Relaxed surfaces of Ga2PbMgO8H4 (P-1)

Miller indices refer to the conventional cell with roughly a = 10.0 Å, b = 6.1 Å, c = 4.7 Å, alpha = 90.0°, beta = 91.0°, gamma = 90.0°. A slab's termination, or an adsorbate's site, needn't be the most stable one. Unless it was free, the lattice is the bulk crystal's, which may come from another functional.

A (100) slab (8 Ga, 16 H, 4 Mg, 32 O and 4 Pb atoms), relaxed in r2SCAN+rVV10:
64
Lattice="4.6027 0 0 -0.0275 6.1407 0 0 0 33.3174" pbc="T T F"
O 1.681 0.829 7.075
O 1.666 3.762 7.077
H 0.75 0.809 7.39
H 0.733 3.782 7.39
Mg 2.614 2.299 8.138
Pb 2.616 5.368 8.105
O 3.953 0.817 8.569
O 3.944 3.787 8.562
O 1.453 2.302 9.788
O 1.4 5.376 9.852
Ga 0.318 0.81 10.234
Ga 0.32 3.791 10.226
H 2.761 2.314 10.677
H 2.763 5.351 10.793
O 3.718 2.307 11.019
O 3.729 5.359 11.026
O 0.837 0.773 12.17
O 0.847 3.836 12.175
H 1.8 0.779 12.402
H 1.791 3.829 12.556
Ga 4.244 2.361 12.963
Ga 4.25 5.314 12.962
O 3.19 0.759 13.367
O 3.11 3.837 13.448
O 0.67 2.38 14.586
O 0.67 5.301 14.604
Pb 1.92 0.785 15.089
Mg 1.951 3.823 15.185
H 4.053 5.321 15.646
H 4.012 2.333 15.671
O 3.125 5.327 16.043
O 3.111 2.314 16.092
O 1.252 3.796 17.226
O 1.238 0.783 17.275
H 0.351 3.776 17.647
H 0.31 0.789 17.671
Mg 2.412 2.286 18.132
Pb 2.443 5.325 18.228
O 3.694 0.808 18.713
O 3.693 3.73 18.732
O 1.253 2.272 19.869
O 1.173 5.35 19.95
Ga 0.113 0.796 20.356
Ga 0.119 3.748 20.354
H 2.572 2.28 20.761
H 2.563 5.33 20.916
O 3.517 2.273 21.142
O 3.526 5.336 21.147
O 0.634 0.75 22.292
O 0.645 3.803 22.298
H 1.6 0.758 22.524
H 1.602 3.796 22.64
Ga 4.043 2.318 23.091
Ga 4.045 5.299 23.084
O 2.963 0.734 23.466
O 2.91 3.808 23.53
O 0.41 5.292 24.749
O 0.42 2.322 24.755
Pb 1.747 0.741 25.213
Mg 1.749 3.811 25.179
H 3.631 2.327 25.927
H 3.614 5.3 25.927
O 2.698 2.348 26.241
O 2.682 5.28 26.242

A (100) slab (8 Ga, 16 H, 4 Mg, 32 O and 4 Pb atoms), relaxed in r2SCAN+rVV10:
64
Lattice="4.6027 0 0 -0.0275 6.1407 0 0 0 33.3361" pbc="T T F"
H 1.753 0.794 7.027
O 0.868 3.868 7.042
O 0.783 0.793 7.064
H 1.823 3.868 7.298
Ga 4.538 2.387 7.957
Ga 4.529 5.342 7.963
O 3.354 0.789 8.257
O 3.317 3.863 8.324
O 0.902 2.407 9.573
O 0.901 5.33 9.59
Pb 2.177 0.813 10.014
Mg 2.196 3.852 10.112
H 4.253 2.366 10.646
H 4.291 5.346 10.62
O 3.339 2.35 11.036
O 3.352 5.351 10.987
O 1.465 0.813 12.209
O 1.474 3.823 12.172
H 0.538 0.82 12.604
H 0.573 3.803 12.594
Mg 2.626 2.315 13.082
Pb 2.654 5.354 13.178
O 3.907 0.836 13.659
O 3.905 3.76 13.68
O 1.462 2.3 14.818
O 1.38 5.38 14.897
Ga 0.321 0.824 15.305
Ga 0.331 3.778 15.302
H 2.777 2.311 15.715
H 2.766 5.359 15.87
O 3.722 2.303 16.094
O 3.73 5.367 16.098
O 0.846 0.774 17.238
O 0.853 3.837 17.242
H 1.809 0.782 17.466
H 1.798 3.83 17.621
Ga 4.244 2.363 18.034
Ga 4.254 5.317 18.031
O 3.195 0.761 18.439
O 3.113 3.841 18.518
O 0.67 2.381 19.656
O 0.668 5.305 19.677
Pb 1.921 0.787 20.158
Mg 1.949 3.826 20.254
H 4.002 2.338 20.742
H 4.037 5.321 20.732
O 3.11 5.328 21.127
O 3.101 2.318 21.164
O 1.223 0.79 22.349
O 1.236 3.791 22.3
H 0.284 0.795 22.716
H 0.322 3.775 22.69
Mg 2.379 2.289 23.224
Pb 2.398 5.327 23.322
O 3.674 0.811 23.746
O 3.673 3.733 23.763
O 1.258 2.278 25.012
O 1.221 5.351 25.079
Ga 0.046 0.799 25.373
Ga 0.037 3.754 25.379
H 2.752 2.273 26.038
O 3.707 2.272 26.294
H 2.822 5.347 26.309
O 3.793 5.348 26.272

A (100) slab (12 Ga, 24 H, 6 Mg, 48 O and 6 Pb atoms), relaxed in r2SCAN+rVV10 with the first 38 atoms held:
96
Lattice="4.6027 0 0 -0.0275 6.1407 0 0 0 43.3455" pbc="T T F"
H 3.996 2.33 15.669
O 3.11 5.338 16.042
O 3.096 2.306 16.079
O 1.267 3.803 17.238
O 1.253 0.772 17.275
H 0.367 3.779 17.649
H 0.329 0.784 17.662
Mg 2.424 2.284 18.123
Pb 2.454 5.322 18.213
O 3.694 0.793 18.684
O 3.695 3.74 18.703
O 1.255 2.269 19.845
O 1.18 5.349 19.909
Ga 0.12 0.793 20.317
Ga 0.13 3.747 20.314
H 2.578 2.278 20.727
H 2.566 5.329 20.876
O 3.517 2.271 21.097
O 3.523 5.337 21.103
O 0.628 0.741 22.243
O 0.634 3.807 22.248
H 1.586 0.749 22.469
H 1.573 3.8 22.619
Ga 4.021 2.331 23.031
Ga 4.031 5.285 23.028
O 2.971 0.729 23.437
O 2.896 3.809 23.5
O 0.456 2.338 24.643
O 0.457 5.285 24.662
Pb 1.697 0.756 25.132
Mg 1.727 3.794 25.222
H 3.784 2.299 25.697
H 3.822 5.294 25.684
O 2.884 2.275 26.107
O 2.898 5.306 26.071
O 1.041 0.74 27.303
O 1.055 3.772 27.266
H 0.155 3.748 27.677
O 1.665 0.825 7.07
O 1.652 3.76 7.07
H 0.733 0.806 7.384
H 0.718 3.778 7.38
Mg 2.598 2.296 8.133
Pb 2.6 5.366 8.101
O 3.937 0.816 8.563
O 3.927 3.785 8.557
O 1.439 2.3 9.785
O 1.386 5.374 9.848
Ga 0.302 0.809 10.228
Ga 0.304 3.789 10.221
H 2.747 2.312 10.675
H 2.75 5.35 10.788
O 3.705 2.306 11.015
O 3.716 5.358 11.019
O 0.825 0.769 12.166
O 0.834 3.836 12.171
H 1.79 0.777 12.391
H 1.78 3.828 12.549
Ga 4.234 2.36 12.96
Ga 4.24 5.312 12.957
O 3.179 0.757 13.36
O 3.098 3.837 13.442
O 0.661 2.38 14.581
O 0.655 5.298 14.603
Pb 1.905 0.783 15.082
Mg 1.944 3.823 15.183
H 4.037 5.324 15.64
H 0.114 0.754 27.706
Mg 2.207 2.255 28.162
Pb 2.246 5.295 28.264
O 3.496 0.78 28.742
O 3.49 3.698 28.764
O 1.053 2.241 29.903
O 0.972 5.321 29.986
Ga 4.514 0.766 30.389
Ga 4.52 3.718 30.386
H 2.372 2.25 30.796
H 2.361 5.301 30.955
O 3.317 2.242 31.175
O 3.326 5.309 31.18
O 0.435 0.72 32.327
O 0.446 3.772 32.331
H 1.402 0.728 32.557
H 1.404 3.766 32.671
Ga 3.847 2.289 33.125
Ga 3.849 5.269 33.118
O 2.765 0.703 33.497
O 2.712 3.778 33.561
O 0.224 2.293 34.788
O 0.214 5.262 34.783
Pb 1.551 0.712 35.244
Mg 1.553 3.782 35.213
H 3.433 2.3 35.966
H 3.418 5.272 35.961
O 2.499 2.318 36.276
O 2.486 5.253 36.275
